Relaxed crystal structures

Lu3Ge4 (Cmcm), relaxed in r2SCAN:
{"group": "Cmcm", "cell": {"a": 3.959, "b": 10.421, "c": 14.009}, "sites": [["Lu", "4c", 0, 0.0519, 0.25], ["Lu", "8f", 0, 0.3336, 0.0968], ["Ge", "4a", 0, 0, 0], ["Ge", "4c", 0, 0.7821, 0.25], ["Ge", "8f", 0, 0.3765, 0.6088]]}

Lu3Ir4Ge4 (Immm), relaxed in r2SCAN:
{"group": "Immm", "cell": {"a": 13.378, "b": 7.121, "c": 4.011}, "sites": [["Lu", "2d", 0.5, 0, 0.5], ["Lu", "4e", 0.1265, 0, 0], ["Ir", "8n", 0.3277, 0.1985, 0], ["Ge", "4f", 0.2215, 0.5, 0], ["Ge", "4h", 0, 0.1858, 0.5]]}

Lu5Ir6Ge6 (Im-3m), relaxed in r2SCAN:
{"group": "Im-3m", "cell": {"a": 8.474}, "sites": [["Lu", "8c", 0.25, 0.25, 0.25], ["Lu", "2a", 0, 0, 0], ["Ir", "12d", 0.25, 0, 0.5], ["Ge", "12e", 0.333, 0, 0]]}

Lu5Os7Ge6 (Amm2), relaxed in r2SCAN:
{"group": "Amm2", "cell": {"a": 7.45, "b": 11.795, "c": 6.887}, "sites": [["Lu", "2a", 0, 0, 0.6], ["Lu", "4d", 0, 0.296, 0.7128], ["Lu", "4e", 0.5, 0.3017, 0.701], ["Os", "2b", 0.5, 0, 0.5819], ["Os", "4c", 0.272, 0, 0.2438], ["Os", "8f", 0.2388, 0.123, 0.8745], ["Ge", "2a", 0, 0, 0.0233], ["Ge", "2b", 0.5, 0, 0.9586], ["Ge", "8f", 0.2615, 0.3405, 0.0068]]}

Lu2IrGe2 (C2/m), relaxed in r2SCAN:
{"group": "C2/m", "cell": {"a": 10.236, "b": 4.233, "c": 10.074, "beta": 116.53}, "sites": [["Lu", "4i", 1.0094, 0, 0.3302], ["Lu", "4i", 0.1893, 0, 0.1183], ["Ir", "4i", 0.2715, 0, 0.6657], ["Ge", "4i", 0.3549, 0, 0.4471], ["Ge", "4i", 0.4769, 0, 0.1144]]}
